Relaxed structures from a DFT study of atomic O adsorbed on Ir(111) precovered with 3.9 CH per nm²

They can include metastable forms and reference structures, such as a clean host or a free molecule. Learned potentials proposed many of the starting structures, and made any amorphous part.

A slab (C4H4Ir96O), relaxed in rev-vdW-DF2 with the first 64 atoms held:
105
Lattice="10.9144 0 0 -5.4572 9.4522 0 0 0 27.5" pbc="T T F"
Ir 1.364 0.788 6
Ir 4.093 0.788 6
Ir 6.822 0.788 6
Ir 9.55 0.788 6
Ir 0 3.151 6
Ir 2.729 3.151 6
Ir 5.457 3.151 6
Ir 8.186 3.151 6
Ir -1.364 5.514 6
Ir 1.364 5.514 6
Ir 4.093 5.514 6
Ir 6.822 5.514 6
Ir -2.729 7.877 6
Ir 0 7.877 6
Ir 2.729 7.877 6
Ir 5.457 7.877 6
Ir 0 0 8.228
Ir 2.729 0 8.228
Ir 5.457 0 8.228
Ir 8.186 0 8.228
Ir -1.364 2.363 8.228
Ir 1.364 2.363 8.228
Ir 4.093 2.363 8.228
Ir 6.822 2.363 8.228
Ir -2.729 4.726 8.228
Ir 0 4.726 8.228
Ir 2.729 4.726 8.228
Ir 5.457 4.726 8.228
Ir -4.093 7.089 8.228
Ir -1.364 7.089 8.228
Ir 1.364 7.089 8.228
Ir 4.093 7.089 8.228
Ir 0 1.575 10.456
Ir 2.729 1.575 10.456
Ir 5.457 1.575 10.456
Ir 8.186 1.575 10.456
Ir -1.364 3.938 10.456
Ir 1.364 3.938 10.456
Ir 4.093 3.938 10.456
Ir 6.822 3.938 10.456
Ir -2.729 6.301 10.456
Ir 0 6.301 10.456
Ir 2.729 6.301 10.456
Ir 5.457 6.301 10.456
Ir -4.093 8.665 10.456
Ir -1.364 8.665 10.456
Ir 1.364 8.665 10.456
Ir 4.093 8.665 10.456
Ir 1.364 0.788 12.684
Ir 4.093 0.788 12.684
Ir 6.822 0.788 12.684
Ir 9.55 0.788 12.684
Ir 0 3.151 12.684
Ir 2.729 3.151 12.684
Ir 5.457 3.151 12.684
Ir 8.186 3.151 12.684
Ir -1.364 5.514 12.684
Ir 1.364 5.514 12.684
Ir 4.093 5.514 12.684
Ir 6.822 5.514 12.684
Ir -2.729 7.877 12.684
Ir 0 7.877 12.684
Ir 2.729 7.877 12.684
Ir 5.457 7.877 12.684
Ir 8.19 0.018 14.916
Ir -1.359 2.356 14.881
Ir 1.388 2.355 14.907
Ir 4.081 2.355 14.888
Ir 6.819 2.35 14.892
Ir -2.717 4.732 14.911
Ir -0.009 4.723 14.913
Ir 2.728 4.727 14.882
Ir 5.471 4.718 14.907
Ir -4.092 7.104 14.88
Ir -1.353 7.09 14.878
Ir 1.356 7.085 14.898
Ir 4.109 7.075 14.911
Ir -5.456 9.45 14.884
Ir -2.719 9.443 14.912
Ir 0.005 9.441 14.895
Ir 2.75 1.565 17.061
Ir 8.196 1.586 17.117
Ir -1.327 3.898 17.14
Ir 0.012 6.264 17.144
Ir 5.514 6.264 17.066
Ir 0.04 1.589 17.169
Ir 5.447 1.59 17.163
Ir 1.333 3.909 17.163
Ir 4.159 3.903 17.162
Ir 6.818 3.94 17.158
Ir -2.755 6.313 17.165
Ir 2.74 6.335 17.163
Ir -4.077 8.639 17.151
Ir 1.441 8.649 17.168
Ir 4.068 8.628 17.165
Ir -1.373 8.669 17.262
C 5.558 0.039 18.418
C 2.753 4.705 18.36
C -1.355 6.987 18.423
C -5.449 9.439 18.383
O 8.195 3.147 18.462
H 5.617 0.043 19.515
H 2.754 4.705 19.458
H -1.321 6.927 19.519
H -5.44 9.44 19.481

A slab (C4H4Ir96O), relaxed in rev-vdW-DF2 with the first 64 atoms held:
105
Lattice="10.9144 0 0 -5.4572 9.4522 0 0 0 27.5" pbc="T T F"
Ir 1.364 0.788 6
Ir 4.093 0.788 6
Ir 6.822 0.788 6
Ir 9.55 0.788 6
Ir 0 3.151 6
Ir 2.729 3.151 6
Ir 5.457 3.151 6
Ir 8.186 3.151 6
Ir -1.364 5.514 6
Ir 1.364 5.514 6
Ir 4.093 5.514 6
Ir 6.822 5.514 6
Ir -2.729 7.877 6
Ir 0 7.877 6
Ir 2.729 7.877 6
Ir 5.457 7.877 6
Ir 0 0 8.228
Ir 2.729 0 8.228
Ir 5.457 0 8.228
Ir 8.186 0 8.228
Ir -1.364 2.363 8.228
Ir 1.364 2.363 8.228
Ir 4.093 2.363 8.228
Ir 6.822 2.363 8.228
Ir -2.729 4.726 8.228
Ir 0 4.726 8.228
Ir 2.729 4.726 8.228
Ir 5.457 4.726 8.228
Ir -4.093 7.089 8.228
Ir -1.364 7.089 8.228
Ir 1.364 7.089 8.228
Ir 4.093 7.089 8.228
Ir 0 1.575 10.456
Ir 2.729 1.575 10.456
Ir 5.457 1.575 10.456
Ir 8.186 1.575 10.456
Ir -1.364 3.938 10.456
Ir 1.364 3.938 10.456
Ir 4.093 3.938 10.456
Ir 6.822 3.938 10.456
Ir -2.729 6.301 10.456
Ir 0 6.301 10.456
Ir 2.729 6.301 10.456
Ir 5.457 6.301 10.456
Ir -4.093 8.665 10.456
Ir -1.364 8.665 10.456
Ir 1.364 8.665 10.456
Ir 4.093 8.665 10.456
Ir 1.364 0.788 12.684
Ir 4.093 0.788 12.684
Ir 6.822 0.788 12.684
Ir 9.55 0.788 12.684
Ir 0 3.151 12.684
Ir 2.729 3.151 12.684
Ir 5.457 3.151 12.684
Ir 8.186 3.151 12.684
Ir -1.364 5.514 12.684
Ir 1.364 5.514 12.684
Ir 4.093 5.514 12.684
Ir 6.822 5.514 12.684
Ir -2.729 7.877 12.684
Ir 0 7.877 12.684
Ir 2.729 7.877 12.684
Ir 5.457 7.877 12.684
Ir 0.002 0.011 14.879
Ir -1.358 2.366 14.877
Ir 1.363 2.361 14.912
Ir 4.093 2.356 14.917
Ir 6.829 2.383 14.903
Ir -2.72 4.72 14.886
Ir 0.014 4.726 14.887
Ir 2.72 4.722 14.903
Ir 5.461 4.727 14.869
Ir -4.079 7.091 14.91
Ir -1.371 7.087 14.924
Ir 1.363 7.082 14.877
Ir 4.106 7.08 14.907
Ir -2.724 9.446 14.869
Ir -0.007 9.443 14.886
Ir 2.747 9.435 14.915
Ir -0.025 1.538 17.15
Ir 5.54 1.563 17.074
Ir 6.772 3.922 17.127
Ir -2.704 6.256 17.134
Ir 5.44 6.293 17.147
Ir 4.158 8.62 17.061
Ir -1.362 8.664 17.145
Ir 8.147 1.548 17.164
Ir 1.39 3.91 17.18
Ir 4.082 3.907 17.181
Ir -1.327 3.952 17.155
Ir -0.037 6.264 17.155
Ir 2.778 6.3 17.162
Ir -4.112 8.687 17.163
Ir 1.357 8.706 17.16
Ir 2.742 1.577 17.258
C 9.537 2.355 18.38
O 6.814 5.493 18.45
C 1.372 7.083 18.357
C -2.721 9.373 18.44
C 2.729 3.193 18.488
H 9.543 2.354 19.479
H 1.371 7.087 19.456
H -2.719 9.298 19.535
H 2.737 3.252 19.584

A slab (C4H4Ir96O), relaxed in rev-vdW-DF2 with the first 64 atoms held:
105
Lattice="10.9144 0 0 -5.4572 9.4522 0 0 0 27.5" pbc="T T F"
Ir 1.364 0.788 6
Ir 4.093 0.788 6
Ir 6.822 0.788 6
Ir 9.55 0.788 6
Ir 0 3.151 6
Ir 2.729 3.151 6
Ir 5.457 3.151 6
Ir 8.186 3.151 6
Ir -1.364 5.514 6
Ir 1.364 5.514 6
Ir 4.093 5.514 6
Ir 6.822 5.514 6
Ir -2.729 7.877 6
Ir 0 7.877 6
Ir 2.729 7.877 6
Ir 5.457 7.877 6
Ir 0 0 8.228
Ir 2.729 0 8.228
Ir 5.457 0 8.228
Ir 8.186 0 8.228
Ir -1.364 2.363 8.228
Ir 1.364 2.363 8.228
Ir 4.093 2.363 8.228
Ir 6.822 2.363 8.228
Ir -2.729 4.726 8.228
Ir 0 4.726 8.228
Ir 2.729 4.726 8.228
Ir 5.457 4.726 8.228
Ir -4.093 7.089 8.228
Ir -1.364 7.089 8.228
Ir 1.364 7.089 8.228
Ir 4.093 7.089 8.228
Ir 0 1.575 10.456
Ir 2.729 1.575 10.456
Ir 5.457 1.575 10.456
Ir 8.186 1.575 10.456
Ir -1.364 3.938 10.456
Ir 1.364 3.938 10.456
Ir 4.093 3.938 10.456
Ir 6.822 3.938 10.456
Ir -2.729 6.301 10.456
Ir 0 6.301 10.456
Ir 2.729 6.301 10.456
Ir 5.457 6.301 10.456
Ir -4.093 8.665 10.456
Ir -1.364 8.665 10.456
Ir 1.364 8.665 10.456
Ir 4.093 8.665 10.456
Ir 1.364 0.788 12.684
Ir 4.093 0.788 12.684
Ir 6.822 0.788 12.684
Ir 9.55 0.788 12.684
Ir 0 3.151 12.684
Ir 2.729 3.151 12.684
Ir 5.457 3.151 12.684
Ir 8.186 3.151 12.684
Ir -1.364 5.514 12.684
Ir 1.364 5.514 12.684
Ir 4.093 5.514 12.684
Ir 6.822 5.514 12.684
Ir -2.729 7.877 12.684
Ir 0 7.877 12.684
Ir 2.729 7.877 12.684
Ir 5.457 7.877 12.684
Ir 8.196 0.001 14.897
Ir 4.115 2.344 14.911
Ir -1.361 2.363 14.869
Ir 1.363 2.354 14.899
Ir 6.818 2.374 14.889
Ir -2.725 4.72 14.903
Ir -0.001 4.712 14.904
Ir 2.74 4.743 14.902
Ir 5.463 4.728 14.876
Ir -4.064 7.088 14.91
Ir -1.368 7.087 14.876
Ir 1.357 7.088 14.881
Ir 4.101 7.079 14.884
Ir -2.731 9.444 14.879
Ir 0.007 9.429 14.923
Ir 5.447 9.449 14.916
Ir 5.499 1.53 17.066
Ir 0.007 1.565 17.149
Ir 1.42 3.959 17.074
Ir -2.722 6.265 17.149
Ir 2.694 6.292 17.135
Ir 4.118 8.62 17.135
Ir 1.391 8.687 17.138
Ir 2.72 1.622 17.164
Ir 8.145 1.583 17.168
Ir -1.354 3.936 17.156
Ir 4.055 3.906 17.162
Ir 6.83 3.922 17.15
Ir 0.022 6.249 17.163
Ir 5.486 6.317 17.16
Ir -4.157 8.654 17.16
Ir -1.336 8.67 17.246
C 2.655 0.043 18.398
C 9.547 2.347 18.388
C 5.45 4.713 18.374
C -1.343 6.995 18.415
O 2.735 7.862 18.462
H 2.6 0.054 19.495
H 9.543 2.342 19.487
H 5.455 4.714 19.473
H -1.363 6.94 19.511
